Relaxed surfaces of LaHfBiO6 (P312)

Miller indices refer to the conventional cell with roughly a = 5.5 Å, c = 5.1 Å. A slab's termination, or an adsorbate's site, needn't be the most stable one. Unless it was free, the lattice is the bulk crystal's, which may come from another functional.

A (2-1-12) slab (4 Bi, 4 Hf, 4 La and 24 O atoms), relaxed in r2SCAN:
36
Lattice="7.5583 0 0 0 9.5653 0 0 0 24.3249" pbc="T T F"
O 0.714 5.102 6.918
O 3.549 5.444 7.094
Bi 1.542 3.275 7.751
O 3.853 6.713 7.83
La 5.803 5.143 8.138
Hf 1.809 6.314 8.133
O 7.108 3.059 8.366
O 7.315 6.802 8.479
O 6.783 0.155 8.8
O 1.894 4.778 9.372
O 1.764 1.717 9.494
O 1.853 7.986 9.451
Hf 7.34 1.735 9.945
Bi 7.316 8.185 10.023
La 3.497 0.102 10.117
O 5.163 1.905 10.364
O 5.053 4.974 10.372
O 5.205 7.965 10.412
O 7.373 3.193 11.412
O 7.516 0.193 11.46
O 7.414 6.687 11.467
La 1.537 4.885 11.695
Bi 5.263 3.403 11.807
Hf 5.238 6.518 11.89
O 3.254 6.498 12.34
O 3.165 3.202 12.377
O 3.135 9.562 12.441
O 5.793 4.937 13.031
O 5.265 2.02 13.348
O 5.461 7.843 13.464
La 6.768 0.353 13.697
Hf 3.212 1.529 13.688
O 1.173 1.919 14.02
Bi 3.465 8.06 14.07
O 1.471 0.626 14.715
O 4.306 0.32 14.903

A (2-1-12) slab with H added as an adsorbate (4 Bi, 1 H, 4 Hf, 4 La and 24 O atoms, net moment 1 μB), relaxed in r2SCAN with the first 9 atoms held:
37
Lattice="7.5583 0 0 0 9.5653 0 0 0 24.3249" pbc="T T F"
O 0.714 5.102 6.918
O 3.549 5.444 7.094
Bi 1.542 3.275 7.751
O 3.853 6.713 7.83
La 5.803 5.143 8.138
Hf 1.809 6.314 8.133
O 7.108 3.059 8.366
O 7.315 6.802 8.479
O 6.783 0.155 8.8
O 1.843 4.793 9.41
O 1.871 8.011 9.405
O 1.755 1.78 9.504
Hf 7.284 1.746 9.927
Bi 7.346 8.195 9.989
La 3.405 0.137 10.221
O 5.162 1.782 10.437
O 5.235 5.105 10.362
O 5.266 8.086 10.564
O 0.203 0.184 11.362
O 7.499 6.794 11.526
O 7.336 2.95 11.596
La 1.311 4.741 11.771
Hf 5.383 6.496 11.89
Bi 5.172 3.377 11.953
O 3.349 6.381 12.418
O 2.872 3.165 12.638
O 3.042 9.517 12.609
O 6.147 5.002 13.023
La 6.835 0.419 13.445
O 5.071 1.872 13.541
O 5.404 7.959 13.516
Hf 3.024 1.516 13.837
Bi 3.39 7.853 13.958
O 1.028 1.919 14.333
O 1.301 0.532 14.81
O 3.959 0.454 15.402
H 3.398 0.274 16.165

A (2-1-12) slab with H added as an adsorbate (4 Bi, 1 H, 4 Hf, 4 La and 24 O atoms, net moment 1 μB), relaxed in r2SCAN with the first 9 atoms held:
37
Lattice="7.5583 0 0 0 9.5653 0 0 0 24.3249" pbc="T T F"
O 0.714 5.102 6.918
O 3.549 5.444 7.094
Bi 1.542 3.275 7.751
O 3.853 6.713 7.83
La 5.803 5.143 8.138
Hf 1.809 6.314 8.133
O 7.108 3.059 8.366
O 7.315 6.802 8.479
O 6.783 0.155 8.8
O 1.777 1.704 9.423
O 1.853 4.787 9.388
O 1.849 7.99 9.44
Hf 7.361 1.726 9.91
Bi 7.328 8.17 10.011
La 3.515 0.142 10.056
O 5.237 1.879 10.363
O 5.173 5.015 10.405
O 5.228 7.969 10.439
O 0.063 0.178 11.383
O 7.375 3.035 11.558
O 7.408 6.758 11.572
Bi 5.259 3.394 11.786
La 1.484 4.874 11.833
O 3.163 3.167 11.931
Hf 5.266 6.568 11.957
O 3.148 0.171 12.319
O 3.228 6.598 12.326
O 5.741 4.932 13.049
O 5.068 2.07 13.446
La 6.749 0.443 13.482
O 5.32 8.019 13.481
Hf 2.875 1.877 13.572
Bi 3.227 8.24 13.805
O 1.844 3.665 14.073
O 1.273 0.843 14.191
H 1.149 3.6 14.733
O 3.875 0.759 14.987

A (2-1-12) slab (4 Bi, 4 Hf, 4 La and 24 O atoms), relaxed in r2SCAN with the first 9 atoms held:
36
Lattice="7.5583 0 0 0 9.5653 0 0 0 24.3249" pbc="T T F"
O 0.714 5.102 6.918
O 3.549 5.444 7.094
Bi 1.542 3.275 7.751
O 3.853 6.713 7.83
La 5.803 5.143 8.138
Hf 1.809 6.314 8.133
O 7.108 3.059 8.366
O 7.315 6.802 8.479
O 6.783 0.155 8.8
O 1.879 4.781 9.379
O 1.773 1.696 9.468
O 1.844 7.972 9.466
Hf 7.36 1.724 9.927
Bi 7.31 8.186 10.017
La 3.479 0.093 10.162
O 5.181 1.905 10.379
O 5.144 4.955 10.395
O 5.207 7.957 10.417
O 7.532 0.188 11.429
O 7.429 3.116 11.477
O 7.393 6.742 11.517
La 1.453 4.992 11.745
Bi 5.366 3.377 11.831
Hf 5.216 6.524 11.898
O 3.06 3.084 12.113
O 3.237 6.5 12.273
O 3.137 9.527 12.444
O 5.81 4.939 13.044
O 5.187 2.03 13.373
O 2.661 3.589 13.448
O 5.4 7.827 13.507
La 6.726 0.354 13.651
Hf 3.03 1.503 13.772
Bi 3.387 8.045 14.051
O 1.231 0.944 14.32
O 4.063 0.328 14.982
